Relaxed point defects in Cs2In6Ge3Te14 (P-3m1)

Each is one defect in a periodic cell, named by the atoms that it adds and removes. Nearby atoms may have rearranged, and its site needn't be the most stable one. Unless it was free, the lattice is the bulk crystal's, which may come from another functional.

In in place of one Te atom (Cs6Ge9In19Te41, charge +1), loosely relaxed in r2SCAN+rVV10:
75
Lattice="0 0 14.7554 12.8748 7.4333 0 0 14.8665 0" pbc="T T T"
Ge 8.103 15.11 0.037
Te 8.558 17.313 1.536
Te 0.033 2.542 1.61
Te 4.282 2.487 1.634
Te 2.103 6.149 1.593
Te 8.573 9.929 1.612
Te 4.335 10.029 1.622
Te 6.399 13.661 1.565
Te 12.853 17.338 1.615
Te 10.638 20.977 1.599
Te 6.637 6.083 1.699
Te 2.32 13.497 1.682
Te 11.049 13.404 1.878
In 4.326 5.047 2.844
In 6.39 8.601 2.84
In 10.786 8.621 2.797
In 2.22 8.656 2.801
In 0.011 12.461 2.838
In 2.092 16.01 2.838
In 8.597 12.425 2.878
In 10.716 16.026 2.859
In 6.389 16.139 2.985
Cs 0.157 4.855 5.42
Te 4.292 4.901 5.623
Cs 8.529 5.088 5.58
Te 2.009 8.662 5.577
Te 6.418 8.756 5.617
Te 10.691 8.804 5.576
Cs 4.143 12.328 5.565
Te 8.417 12.366 5.627
Te 2.232 16.062 5.615
Te 10.739 16.104 5.612
Te 12.741 19.777 5.616
Te 6.394 16.221 5.695
Ge 12.839 7.458 6.14
Ge 4.23 7.446 6.15
Ge 8.557 14.869 6.366
Ge 4.198 7.47 8.6
Ge 12.812 7.478 8.589
Ge 8.647 14.806 8.848
Te 6.105 13.903 8.953
Te 8.401 17.479 8.962
Te 6.304 6.019 9.083
Te 1.867 6.385 9.126
Te 4.412 10.018 9.101
Te 12.679 10.032 9.112
Te 2.207 13.754 9.08
Te 10.695 20.927 9.111
Cs 8.504 9.487 9.182
Cs 0.242 10.181 9.197
Cs 4.058 2.607 9.261
In 11.075 13.561 10.276
In 6.541 13.551 11.63
In 8.724 17.284 11.678
In 6.381 6.179 11.869
In 2.165 6.278 11.901
In 4.396 9.836 11.878
In 12.85 9.853 11.896
In 2.149 13.685 11.87
In 10.836 21.035 11.891
Te 8.855 12.089 12.17
Te 11.144 16.076 12.359
Te 2.279 1.336 13.042
Te 4.253 4.819 13.042
Te 6.654 8.694 13.022
Te 0.084 12.226 13.04
Te 4.395 12.406 13.04
Te 6.455 16.09 12.974
Te 8.606 19.742 13.042
Te 0.017 4.945 13.147
Te 10.664 8.652 13.131
Te 2.16 8.765 13.144
In 10.355 13.809 13.813
Ge 4.33 7.43 14.717
Ge 0.02 14.832 14.712

In in place of one Te atom (Cs6Ge9In19Te41, charge +3), relaxed in r2SCAN+rVV10:
75
Lattice="0 0 14.7554 12.8748 7.4333 0 0 14.8665 0" pbc="T T T"
Ge 7.984 15.191 0.23
Te 0.024 2.587 1.534
Te 2.059 6.121 1.525
Te 6.573 6.129 1.579
Te 10.616 6.14 1.568
Te 4.292 10.023 1.569
Te 8.587 9.973 1.581
Te 2.257 13.542 1.571
Te 12.84 17.319 1.575
Te 6.354 13.675 1.735
Te 4.331 17.325 1.686
Te 8.518 17.363 1.715
Te 11.096 13.399 2.001
In 4.304 5.068 2.785
In 2.204 8.616 2.765
In 6.384 8.633 2.761
In 10.803 8.649 2.762
In 2.061 16.032 2.783
In 12.868 19.893 2.769
In 8.597 12.402 2.94
In 10.744 16.07 2.916
In 6.353 16.154 3.183
Cs 0.331 4.758 5.426
Cs 8.606 5.187 5.465
Te 2.082 8.597 5.543
Te 6.503 8.792 5.532
Te 10.767 8.782 5.539
Cs 4.105 12.232 5.477
Te 2.296 15.98 5.55
Te 12.78 19.706 5.542
Te 4.432 4.893 5.555
Te 8.522 12.289 5.703
Te 10.894 16.07 5.68
Te 6.537 16.178 5.902
Ge 4.348 7.441 6.068
Ge 0.021 14.815 6.056
Ge 8.736 14.792 6.326
Ge 4.327 7.449 8.51
Ge 12.872 22.262 8.496
Ge 8.706 14.818 8.802
Te 2.029 6.33 9.014
Te 12.696 9.937 9.013
Te 6.391 5.968 9.075
Te 4.532 9.984 9.052
Te 2.294 13.752 9.072
Te 6.334 13.764 9.101
Te 8.61 17.405 9.106
Te 10.784 20.814 9.057
Cs 4.024 2.624 9.205
Cs 8.587 9.382 9.222
Cs 0.429 10.156 9.249
In 10.367 13.836 10.767
In 2.233 6.296 11.785
In 4.359 9.837 11.827
In 12.818 9.781 11.783
In 6.419 13.626 11.843
In 10.817 21.035 11.832
In 6.333 6.198 11.855
In 2.091 13.728 11.854
In 8.587 17.354 11.857
Te 12.544 12.576 12.34
Te 8.714 12.121 12.469
Te 11.017 16.094 12.522
Te 2.233 1.391 13.029
Te 4.213 4.806 13.032
Te 6.59 8.708 13.033
Te 10.61 8.672 13.036
Te 2.09 8.762 13.036
Te 0.046 12.251 13.037
Te 8.575 4.963 13.087
Te 4.276 12.384 13.074
Te 6.34 16.161 13.149
In 10.213 13.891 14.142
Ge 4.298 7.443 14.686
Ge 12.862 22.284 14.68

In in place of one Te atom (Cs6Ge9In19Te41, charge -1), loosely relaxed in r2SCAN+rVV10:
75
Lattice="0 0 14.7554 12.8748 7.4333 0 0 14.8665 0" pbc="T T T"
Ge 12.865 7.445 0.003
Te 4.294 2.48 1.694
Te 2.042 6.131 1.656
Te 6.54 6.147 1.699
Te 10.599 6.13 1.662
Te 8.557 9.91 1.677
Te 4.257 10.031 1.662
Te 12.856 10.011 1.663
Te 6.302 13.538 1.655
Te 2.236 13.561 1.696
Te 10.818 13.571 1.651
Te 12.841 17.352 1.69
Te 8.577 17.493 1.685
In 2.083 1.207 2.87
In 4.287 5.027 2.885
In 2.172 8.64 2.864
In 10.753 8.627 2.868
In 6.344 8.654 2.881
In 8.556 12.472 2.866
In 6.518 16.035 2.852
In 10.622 16.064 2.887
In 12.843 19.898 2.885
Cs 0.053 4.891 5.005
Cs 4.298 12.451 5.268
Cs 8.568 19.728 5.296
Te 2.185 1.291 5.65
Te 1.992 8.683 5.639
Te 10.637 8.737 5.646
Te 8.59 12.296 5.63
Te 6.362 16.11 5.626
Te 4.286 4.917 5.666
Te 6.396 8.801 5.659
Te 10.778 16.1 5.652
Te 12.84 19.788 5.668
Ge 4.22 7.468 6.179
Ge 12.839 7.472 6.172
Ge 8.556 14.835 6.295
Ge 4.174 7.48 8.627
Ge 12.81 7.505 8.617
In 11.38 13.325 8.717
Ge 8.823 14.662 8.744
Te 6.346 6.113 9.106
Te 10.61 6.214 9.128
Te 1.847 6.326 9.139
Te 4.282 10.031 9.13
Te 6.457 13.444 9.079
Te 2.161 13.689 9.126
Te 8.674 17.32 9.056
Te 12.832 10.064 9.153
Cs 4.508 17.165 9.442
Cs 8.459 9.731 9.538
Cs 0.032 10.168 9.524
In 10.783 13.633 11.546
In 8.635 17.233 11.825
In 2.12 6.207 11.931
In 6.343 6.221 11.887
In 10.769 6.229 11.912
In 4.28 9.851 11.911
In 6.555 13.605 11.85
In 2.088 13.692 11.91
In 0.012 2.485 11.957
Te 6.35 16.139 12.996
Te 8.553 19.79 13.042
Te 2.254 1.314 13.123
Te 4.255 4.828 13.064
Te 2.04 8.735 13.125
Te 6.546 8.731 13.078
Te 10.629 8.732 13.107
Te 8.689 12.315 13.072
Te 4.3 12.404 13.077
Te 10.84 16.095 13.079
Te 12.871 19.698 13.076
Te 12.859 12.399 13.224
Ge 8.692 14.799 14.653
Ge 4.262 7.433 14.754

In in place of one Te atom (Cs6Ge9In19Te41, charge -3), relaxed in r2SCAN+rVV10:
75
Lattice="0 0 14.7554 12.8748 7.4333 0 0 14.8665 0" pbc="T T T"
Ge 8.642 14.815 0.068
Te 4.301 9.939 1.521
Te 10.692 21.015 1.511
Te 4.275 2.483 1.734
Te 2.018 6.137 1.669
Te 6.553 6.079 1.704
Te 0.033 9.944 1.714
Te 8.572 9.859 1.704
Te 12.845 10.018 1.659
Te 2.306 13.577 1.705
Te 10.806 13.585 1.689
Te 6.266 13.525 1.797
Te 8.558 17.534 1.829
In 2.043 1.2 2.903
In 4.268 5.056 2.912
In 2.238 8.63 2.887
In 6.337 8.58 2.877
In 10.795 8.583 2.887
In 8.562 12.417 2.891
In 0.021 12.522 2.873
In 6.481 16.054 2.942
In 10.681 16.107 2.89
Cs 0.072 4.923 5.282
Cs 4.265 12.395 5.41
Cs 8.549 19.793 5.422
Te 10.622 8.635 5.647
Te 6.402 8.732 5.643
Te 2.11 8.756 5.649
Te 12.822 19.829 5.641
Te 2.14 1.325 5.675
Te 4.246 4.918 5.688
Te 8.704 12.257 5.653
Te 6.419 16.053 5.735
Te 10.873 16.068 5.652
Ge 8.661 14.8 6.235
Ge 4.242 7.438 6.444
Ge 12.845 7.478 6.448
Ge 9.005 14.613 8.645
Te 6.655 6.087 8.927
Te 2.306 13.455 8.922
Ge 0.037 0.141 8.964
Te 1.083 6.757 8.952
Ge 4.201 7.338 8.96
Te 4.447 10.033 9.026
Te 11.863 10.633 8.951
Te 10.643 20.944 9.02
Te 8.879 17.199 9.148
Te 6.766 13.296 9.155
Cs 8.299 9.519 9.429
Cs 0.072 10.374 9.379
In 11.264 13.375 9.387
Cs 4.65 17.063 9.39
In 1.986 6.302 11.572
In 12.709 10.015 11.554
In 6.398 6.169 11.673
In 2.134 13.655 11.67
In 4.314 9.913 11.774
In 10.726 21.047 11.769
In 6.607 13.588 11.913
In 8.682 17.207 11.92
In 10.777 13.621 12.08
Te 2.15 1.392 12.656
Te 4.152 4.857 12.656
Te 2.094 8.733 13.025
Te 6.515 8.662 12.998
Te 10.658 8.695 13.015
Te 0.023 12.313 12.983
Te 6.347 16.137 13.005
Te 4.293 12.432 13.052
Te 8.541 19.791 13.052
Te 0.144 4.878 13.226
Te 8.615 12.289 13.348
Te 10.825 16.153 13.354
Ge 4.232 7.447 14.596
Ge 12.823 7.477 14.588

In in place of one Te atom (Cs6Ge9In19Te41, charge +2, atomic moments summing to 0.6 μB), loosely relaxed in r2SCAN+rVV10:
75
Lattice="0 0 14.7554 12.8748 7.4333 0 0 14.8665 0" pbc="T T T"
Ge 7.994 15.165 0.147
Te 0.022 2.569 1.547
Te 2.065 6.135 1.535
Te 4.285 2.486 1.634
Te 6.605 6.102 1.637
Te 10.625 6.133 1.588
Te 4.311 10.02 1.593
Te 8.571 9.958 1.602
Te 2.285 13.519 1.625
Te 8.54 17.338 1.632
Te 12.839 17.328 1.599
Te 6.353 13.667 1.665
Te 11.078 13.388 1.936
In 4.299 5.07 2.803
In 2.206 8.628 2.775
In 6.384 8.612 2.804
In 10.795 8.648 2.774
In 2.062 16.026 2.8
In 12.873 19.896 2.808
In 8.587 12.415 2.917
In 10.734 16.04 2.891
In 6.341 16.17 3.063
Cs 0.173 4.847 5.384
Cs 8.581 5.111 5.421
Cs 4.145 12.304 5.427
Te 4.324 4.894 5.577
Te 2.055 8.647 5.552
Te 6.464 8.775 5.579
Te 10.722 8.792 5.552
Te 10.835 16.046 5.639
Te 2.247 16.065 5.571
Te 12.777 19.748 5.585
Te 8.451 12.34 5.669
Te 6.454 16.231 5.786
Ge 4.29 7.441 6.102
Ge 12.871 22.296 6.095
Ge 8.627 14.852 6.336
Ge 12.845 7.436 8.544
Ge 4.265 7.458 8.55
Ge 8.644 14.849 8.814
Te 6.22 13.811 9.045
Te 6.38 6.033 9.075
Te 1.983 6.304 9.08
Te 4.471 10 9.07
Te 12.721 9.983 9.075
Te 2.245 13.73 9.078
Te 8.441 17.467 9.061
Te 10.738 20.871 9.08
Cs 4.107 2.589 9.304
Cs 8.584 9.509 9.272
Cs 0.309 10.104 9.289
In 10.731 13.667 10.481
In 0 2.355 11.85
In 6.495 13.58 11.769
In 8.663 17.325 11.803
In 6.382 6.202 11.863
In 2.237 6.262 11.855
In 4.393 9.832 11.85
In 2.117 13.678 11.869
In 10.847 21.02 11.858
Te 8.808 12.106 12.329
Te 11.086 16.06 12.411
Te 12.706 12.478 12.686
Te 4.277 4.809 13.05
Te 2.277 1.327 13.057
Te 10.658 8.649 13.077
Te 2.141 8.75 13.085
Te 6.631 8.704 13.052
Te 0.066 12.22 13.068
Te 4.338 12.384 13.069
Te 6.373 16.139 13.065
Te 8.607 19.798 13.082
In 10.212 13.895 14.013
Ge 4.327 7.441 14.702
Ge 0.003 14.828 14.698

In in place of one Te atom (Cs6Ge9In19Te41, charge -2, atomic moments summing to 0.6 μB), relaxed in r2SCAN+rVV10:
75
Lattice="0 0 14.7554 12.8748 7.4333 0 0 14.8665 0" pbc="T T T"
Ge 8.624 14.811 0.055
Te 4.295 9.936 1.512
Te 12.853 9.984 1.64
Te 10.652 20.986 1.559
Te 4.3 2.492 1.74
Te 2.035 6.127 1.67
Te 6.566 6.074 1.708
Te 0.021 9.915 1.692
Te 8.549 9.866 1.69
Te 10.818 13.548 1.688
Te 2.297 13.558 1.695
Te 6.27 13.519 1.782
Te 8.576 17.489 1.782
In 4.287 5.061 2.929
In 2.233 8.626 2.876
In 6.33 8.574 2.874
In 10.766 8.589 2.851
In 8.562 12.416 2.891
In 0.011 12.484 2.852
In 6.498 16.04 2.938
In 2.076 16.056 2.874
In 10.685 16.065 2.885
Cs 0.074 4.944 5.216
Cs 8.518 4.918 5.367
Cs 4.294 12.396 5.378
Te 2.133 1.348 5.649
Te 10.589 8.679 5.616
Te 2.087 8.779 5.636
Te 6.402 8.752 5.639
Te 10.877 16.058 5.648
Te 12.827 19.83 5.633
Te 4.232 4.93 5.704
Te 8.677 12.257 5.658
Te 6.422 16.071 5.728
Ge 8.657 14.805 6.224
Ge 12.814 7.499 6.265
Ge 4.227 7.468 6.404
Ge 8.996 14.605 8.632
Ge 12.799 7.582 8.734
Te 6.634 6.197 8.927
Te 1.077 6.654 8.945
Ge 4.16 7.393 8.908
Te 4.4 10.102 9.024
Te 2.264 13.714 9.008
Te 10.597 6.148 9.067
Te 12.308 10.388 9.051
Te 6.713 13.356 9.149
Te 8.88 17.203 9.137
Cs 0.105 10.372 9.326
Cs 8.387 9.664 9.421
In 11.262 13.288 9.384
Cs 4.654 17.186 9.407
In 2.012 6.274 11.586
In 6.385 6.199 11.675
In 4.302 9.907 11.771
In 12.798 9.987 11.784
In 2.096 13.666 11.781
In 10.731 21.059 11.836
In 6.58 13.601 11.911
In 8.673 17.198 11.906
In 10.739 13.506 12.084
Te 4.169 4.827 12.657
Te 2.202 1.347 12.874
Te 2.089 8.715 13.016
Te 6.513 8.682 12.993
Te 6.359 16.134 13.047
Te 12.873 19.692 12.992
Te 8.526 19.786 13.036
Te 10.645 8.7 13.074
Te 4.282 12.419 13.054
Te 0.154 4.918 13.288
Te 8.554 12.246 13.34
Te 10.823 16.08 13.276
Ge 4.23 7.458 14.61
Ge 12.827 7.456 14.664

Ge in place of one Cs atom (Cs5Ge10In18Te42, charge +1), loosely relaxed in r2SCAN+rVV10:
75
Lattice="0 0 14.7554 12.8748 7.4333 0 0 14.8665 0" pbc="T T T"
Te 1.972 6.069 1.742
Te 6.507 6.164 1.674
Te 0.008 9.917 1.701
Te 8.584 9.906 1.688
Te 4.282 9.985 1.676
Te 12.827 10.117 1.733
Te 10.915 13.527 1.744
Te 2.23 13.624 1.687
Te 6.368 13.565 1.674
Te 4.295 17.342 1.699
Te 8.575 17.415 1.687
Te 10.67 21.002 1.67
In 2.084 1.242 2.924
In 4.309 4.998 2.927
In 2.188 8.636 2.923
In 10.743 8.621 2.939
In 6.387 8.651 2.928
In 8.583 12.429 2.921
In 0.018 12.453 2.935
In 6.476 16.054 2.938
In 10.688 16.088 2.922
Ge 12.871 12.373 3.359
Cs 4.338 12.369 5.459
Cs 8.588 19.74 5.454
Te 2.029 1.518 5.661
Te 4.451 4.9 5.678
Te 10.525 8.469 5.683
Te 2.094 8.658 5.676
Te 6.502 8.778 5.684
Te 0.193 12.326 5.688
Te 8.591 12.332 5.675
Te 6.312 16.091 5.697
Te 10.738 16.197 5.675
Ge 4.322 7.439 6.194
Ge 12.857 7.44 6.186
Ge 8.563 14.872 6.194
Ge 4.305 7.432 8.633
Ge 12.872 7.442 8.624
Ge 8.585 14.867 8.633
Te 0.002 2.55 9.126
Te 2.096 6.162 9.124
Te 6.535 6.197 9.133
Te 4.356 9.984 9.13
Te 2.183 13.555 9.12
Te 6.341 13.644 9.139
Te 10.785 13.595 9.129
Te 8.552 17.417 9.135
Te 10.684 20.992 9.134
Cs 4.2 2.533 9.341
Cs 0.007 9.801 9.346
Cs 8.702 9.969 9.333
In 0.006 2.393 11.894
In 2.223 6.232 11.894
In 6.381 6.19 11.894
In 10.757 6.249 11.895
In 4.26 9.856 11.891
In 6.505 13.613 11.897
In 2.125 13.695 11.882
In 10.665 13.673 11.9
In 8.628 17.288 11.896
Te 2.28 1.315 13.091
Te 4.298 4.805 13.08
Te 0.004 4.952 13.067
Te 2.019 8.745 13.075
Te 10.604 8.742 13.082
Te 8.589 12.238 13.085
Te 4.287 12.387 13.112
Te 10.858 16.18 13.105
Te 8.584 19.817 13.119
Te 6.484 8.699 13.173
Te 0.008 12.345 13.168
Te 6.404 16.121 13.172
Ge 4.432 7.509 14.721
Ge 0.007 14.712 14.721
Ge 8.448 14.938 14.725

Ge in place of one Cs atom (Cs5Ge10In18Te42, charge -1), relaxed in r2SCAN+rVV10:
75
Lattice="0 0 14.7554 12.8748 7.4333 0 0 14.8665 0" pbc="T T T"
Ge 4.227 7.444 0.012
Ge 0.022 14.778 0.044
Te 6.496 6.156 1.648
Te 0.02 9.933 1.639
Te 8.615 9.899 1.633
Te 10.786 13.684 1.551
Te 4.254 2.477 1.656
Te 2.035 6.172 1.682
Te 4.291 10.062 1.672
Te 2.153 13.701 1.691
Te 8.528 17.474 1.652
Te 6.325 13.505 1.761
Te 10.64 20.947 2.017
Te 12.797 10.395 2.525
In 4.268 5.016 2.885
In 2.202 8.666 2.907
In 6.384 8.666 2.862
In 8.653 12.438 2.869
In 6.463 16.05 2.874
In 10.668 16.144 2.875
In 2.118 1.282 3.03
In 10.667 8.629 3.084
In 0.085 12.354 3.083
Cs 8.31 4.824 5.292
Ge 12.764 10.827 5.343
Cs 4.737 12.211 5.427
Te 4.268 4.78 5.649
Te 6.651 8.575 5.637
Te 9.012 12.335 5.626
Te 10.642 16.438 5.627
Te 2.315 8.964 5.66
Te 6.25 16.112 5.653
Te 2.065 1.542 5.81
Te 10.519 9.209 5.825
Te 0.638 11.99 5.754
Ge 12.775 22.094 5.795
Ge 4.35 7.366 6.074
Ge 8.566 14.901 6.051
Ge 12.821 22.184 8.319
Ge 4.317 7.38 8.53
Ge 8.576 14.865 8.508
Te 12.814 9.861 9.013
Te 2.134 6.062 9.075
Te 6.535 6.173 9.144
Te 4.232 9.925 9.095
Te 2.155 13.542 9.085
Te 6.364 13.604 9.078
Te 10.75 13.551 9.087
Cs 12.869 17.118 9.054
Te 8.599 17.398 9.094
Te 10.721 20.807 9.067
Cs 8.517 9.923 9.448
Cs 4.304 17.329 9.391
In 2.175 6.222 11.848
In 10.724 6.264 11.816
In 12.792 9.788 11.792
In 2.06 13.698 11.834
In 6.36 6.245 11.919
In 4.243 9.825 11.874
In 6.456 13.694 11.865
In 10.635 13.659 11.858
In 8.522 17.274 11.87
Te 10.46 8.785 12.913
Te 12.839 12.334 13.023
Te 4.24 12.397 13.046
Te 6.212 16.216 12.989
Te 2.154 1.309 13.115
Te 4.254 4.866 13.117
Te 8.578 4.953 13.084
Te 1.971 8.726 13.056
Te 6.506 8.764 13.092
Te 8.533 12.3 13.086
Te 10.776 16.166 13.094
Te 12.828 19.886 13.262
Ge 8.615 14.882 14.749

Ge in place of one Cs atom (Cs5Ge10In18Te42, charge -3), relaxed in r2SCAN+rVV10:
75
Lattice="0 0 14.7554 12.8748 7.4333 0 0 14.8665 0" pbc="T T T"
Ge 8.667 14.885 0.102
Te 0.102 2.517 1.58
Te 2.165 6.146 1.588
Te 4.355 10.003 1.646
Te 10.712 21.009 1.633
Te 6.633 6.124 1.677
Te 0.042 9.892 1.705
Te 8.661 9.934 1.705
Te 2.31 13.542 1.669
Te 4.337 17.331 1.658
Te 10.956 13.523 1.754
Te 8.719 17.334 1.81
Te 6.436 13.545 2.103
In 4.369 5.013 2.886
In 2.271 8.624 2.882
In 6.441 8.627 2.878
In 10.88 8.638 2.886
In 0.06 12.46 2.901
In 2.151 16.038 2.921
In 8.788 12.406 3.099
In 10.842 15.97 3.054
In 6.484 16.166 3.085
Cs 4.127 12.249 5.32
Cs 8.629 5.252 5.406
Te 4.563 4.977 5.645
Te 2.072 8.728 5.633
Te 10.88 8.736 5.647
Te 6.494 8.856 5.651
Te 2.377 15.866 5.675
Te 12.858 19.65 5.666
Te 9.153 11.986 5.847
Ge 8.377 14.92 5.766
Te 6.319 16.769 5.768
Te 10.988 15.972 5.869
Ge 4.303 7.507 6.262
Ge 0.091 14.76 6.356
Ge 11.535 13.245 6.487
Ge 8.366 14.934 8.306
Ge 4.304 7.527 8.749
Te 12.592 10.188 8.93
Ge 0.09 14.851 8.867
Te 6.515 5.952 8.992
Te 10.563 6.137 9.017
Te 1.992 6.165 8.991
Te 2.335 13.065 9.042
Te 10.338 13.247 9.041
Te 6.08 13.913 9.043
Cs 4.01 2.622 9.107
Te 3.901 10.242 9.074
Te 8.686 17.428 9.07
Cs 8.521 9.595 9.283
Cs 12.8 17.392 9.437
In 12.827 9.86 11.648
In 2.198 6.222 11.735
In 6.419 6.18 11.742
In 4.287 9.917 11.805
In 2.135 13.541 11.758
In 6.471 13.697 11.787
In 8.564 17.277 11.833
In 10.78 21.034 11.764
In 10.714 13.663 11.865
Te 6.597 8.743 12.826
Te 2.233 16.135 12.806
Te 8.573 12.225 12.883
Te 0.026 4.923 13.02
Te 4.29 4.852 12.991
Te 10.696 8.668 13.04
Te 12.873 19.64 12.973
Te 2.105 8.683 13.078
Te 4.342 12.41 13.135
Te 10.815 16.146 13.105
Te 8.588 19.805 13.071
Te 6.41 16.132 13.172
Ge 4.276 7.379 14.686
Ge 0.035 14.885 14.671

Ge in place of one In atom (Cs6Ge10In17Te42, charge -1), relaxed in r2SCAN+rVV10:
75
Lattice="0 0 14.7554 12.8748 7.4333 0 0 14.8665 0" pbc="T T T"
Ge 4.249 7.443 0.001
Ge 12.864 7.491 0
Te 2.011 6.127 1.638
Te 6.505 6.159 1.642
Te 8.564 9.901 1.623
Te 2.22 13.614 1.643
Te 10.601 6.138 1.67
Te 4.249 10.045 1.666
Te 12.833 10.069 1.655
Te 6.205 13.543 1.656
Te 10.803 13.598 1.667
Te 4.304 17.343 1.692
Te 12.861 17.368 1.724
Te 8.527 17.55 1.815
In 2.059 1.251 2.847
In 6.355 8.661 2.846
In 8.488 12.48 2.766
In 4.264 5.029 2.852
In 2.18 8.624 2.866
In 10.759 8.649 2.866
In 6.494 16.009 2.892
In 10.622 16.098 2.892
In 12.861 19.927 2.872
Cs 4.317 12.387 5.219
Cs 8.589 19.757 5.303
Cs 12.8 12.4 5.422
Te 8.608 12.244 5.513
Te 2.158 1.362 5.622
Te 4.356 4.881 5.628
Te 2.035 8.622 5.64
Te 6.445 8.758 5.629
Te 0.095 12.334 5.646
Te 10.64 8.645 5.653
Te 6.363 16.01 5.685
Te 10.775 16.112 5.659
Ge 0.008 0.009 6.169
Ge 4.274 7.421 6.163
Ge 8.595 14.76 6.175
Ge 4.24 7.408 8.607
Ge 8.726 14.544 8.597
Ge 0.038 14.872 8.611
Te 10.617 12.833 8.887
Te 0.207 2.539 9.127
Te 6.392 6.023 9.114
Te 10.671 6.209 9.12
Te 1.945 6.285 9.118
Te 4.375 9.959 9.109
Te 2.219 13.565 9.133
Te 6.33 13.619 9.113
Te 9.045 17.094 9.196
Cs 8.433 9.698 9.541
Cs 0.183 10.031 9.547
Cs 4.383 17.27 9.514
Ge 10.738 13.94 11.644
In 6.336 6.214 11.892
In 2.113 6.285 11.898
In 10.79 6.259 11.901
In 4.301 9.867 11.893
In 12.841 9.94 11.894
In 2.111 13.729 11.919
In 6.584 13.711 11.881
In 8.737 17.198 11.962
Te 8.571 4.95 13.025
Te 8.805 12.47 13.007
Te 12.697 12.522 12.995
Te 6.344 16.239 12.998
Te 2.213 1.368 13.14
Te 4.202 4.872 13.081
Te 6.54 8.728 13.085
Te 2.029 8.8 13.096
Te 10.603 8.775 13.065
Te 0.014 12.308 13.089
Te 4.348 12.428 13.058
Te 10.869 16.266 13.468
Ge 8.768 14.894 14.729

Ge in place of one In atom (Cs6Ge10In17Te42, charge -3), relaxed in r2SCAN+rVV10:
75
Lattice="0 0 14.7554 12.8748 7.4333 0 0 14.8665 0" pbc="T T T"
Ge 4.255 7.481 0.061
Ge 12.871 7.483 0.073
Te 4.286 2.49 1.645
Te 8.573 9.901 1.583
Te 10.742 13.619 1.645
Te 2.138 13.654 1.65
Te 6.422 6.169 1.65
Te 4.277 10.016 1.694
Te 12.83 10.038 1.731
Te 12.869 17.376 1.661
Te 6.129 13.533 1.811
Te 8.526 17.549 1.842
Te 10.581 6.123 1.926
Te 1.966 6.172 1.884
In 8.463 12.447 2.801
In 2.102 1.278 2.949
In 6.41 8.673 2.911
In 6.455 16.053 2.921
In 10.66 16.127 2.906
In 4.247 4.976 2.969
In 2.151 8.729 3.001
In 10.712 8.699 3.003
In 0.009 12.42 3.015
Cs 4.506 12.444 5.437
Cs 8.564 19.756 5.411
Cs 0 4.943 5.517
Te 8.714 12.214 5.547
Te 2.25 1.366 5.693
Te 4.401 4.707 5.714
Te 6.637 8.61 5.663
Te 10.533 8.908 5.749
Te 2.073 9.21 5.725
Te 0.445 12.015 5.716
Te 10.834 16.09 5.672
Te 6.39 16.178 5.714
Ge 4.231 7.425 5.89
Ge 12.831 22.239 5.851
Ge 8.596 14.785 6.072
Ge 4.253 7.404 8.384
Ge 0.013 14.843 8.351
Ge 8.712 14.569 8.509
Te 10.55 12.807 8.899
Te 0.121 2.498 9.074
Te 6.388 6.043 9.098
Te 1.987 6.264 9.062
Te 4.394 9.939 9.071
Te 2.199 13.594 9.104
Te 6.298 13.723 9.077
Te 10.699 20.999 9.06
Te 9.107 17.092 9.193
Cs 4.273 2.488 9.394
Cs 8.454 9.624 9.414
Cs 0.211 10.002 9.39
Ge 10.721 13.943 11.578
In 2.113 6.3 11.847
In 10.78 6.277 11.836
In 4.251 9.863 11.848
In 12.775 9.918 11.842
In 6.553 13.744 11.848
In 6.291 6.201 11.872
In 2.06 13.728 11.877
In 8.691 17.224 11.948
Te 12.681 12.524 12.929
Te 6.267 16.283 12.926
Te 8.557 4.981 13.011
Te 1.962 8.816 13.033
Te 10.507 8.792 12.977
Te 4.318 12.435 13.015
Te 8.789 12.507 12.952
Te 4.16 4.861 13.069
Te 6.451 8.705 13.126
Te 12.848 19.749 13.08
Te 2.115 1.349 13.167
Te 10.818 16.279 13.461
Ge 8.771 14.92 14.731

Ge in place of one In atom (Cs6Ge10In17Te42, charge -2, atomic moments summing to 0.6 μB), relaxed in r2SCAN+rVV10:
75
Lattice="0 0 14.7554 12.8748 7.4333 0 0 14.8665 0" pbc="T T T"
Ge 8.646 14.866 0.035
Ge 0.003 0.016 0.078
Ge 4.281 7.466 0.054
Te 4.288 2.486 1.632
Te 8.585 9.917 1.614
Te 12.871 17.358 1.612
Te 6.474 6.158 1.658
Te 4.299 10.007 1.671
Te 12.863 10.008 1.701
Te 2.189 13.618 1.664
Te 10.793 13.599 1.67
Te 8.589 17.458 1.682
Te 1.997 6.156 1.845
Te 6.3 13.547 1.786
Te 10.612 6.129 1.898
In 2.117 1.245 2.949
In 4.279 4.983 2.946
In 6.416 8.662 2.91
In 8.581 12.416 2.914
In 6.473 16.097 2.895
In 10.703 16.108 2.908
In 2.165 8.716 2.951
In 10.738 8.698 2.99
In 0.03 12.399 2.987
Cs 0.128 4.979 5.427
Cs 4.462 12.487 5.393
Cs 8.621 19.839 5.38
Te 4.419 4.734 5.696
Te 6.604 8.647 5.665
Te 10.554 9.01 5.723
Te 2.093 9.144 5.688
Te 0.372 12.012 5.7
Te 8.814 12.215 5.67
Te 2.274 16.176 5.694
Te 10.819 16.179 5.67
Te 6.37 16.263 5.67
Ge 12.817 22.244 5.85
Ge 4.242 7.429 5.938
Ge 8.586 14.842 6.045
Ge 4.273 7.425 8.423
Ge 12.856 22.277 8.351
Ge 8.607 14.823 8.504
Te 0.001 2.505 9.071
Te 6.41 6.074 9.111
Te 2.009 6.264 9.064
Te 4.38 9.96 9.086
Te 10.658 13.342 9.077
Te 2.169 13.597 9.093
Te 6.299 13.741 9.087
Te 8.811 17.354 9.127
Te 10.665 21.009 9.054
Cs 4.196 2.523 9.4
Cs 8.53 9.768 9.372
Cs 0.097 9.942 9.376
In 10.773 6.241 11.83
In 2.124 6.28 11.845
In 12.785 9.825 11.84
Ge 10.598 13.692 11.833
In 6.302 6.189 11.884
In 4.267 9.836 11.856
In 2.024 13.682 11.862
In 6.495 13.702 11.859
In 8.605 17.246 11.891
Te 8.564 4.95 13.045
Te 10.537 8.73 13.041
Te 4.277 12.407 13.031
Te 12.72 12.433 12.975
Te 6.304 16.205 13.046
Te 2.142 1.305 13.142
Te 4.167 4.83 13.062
Te 6.475 8.69 13.131
Te 1.991 8.778 13.056
Te 8.61 12.312 13.05
Te 12.827 19.7 13.076
Te 10.809 16.098 13.184
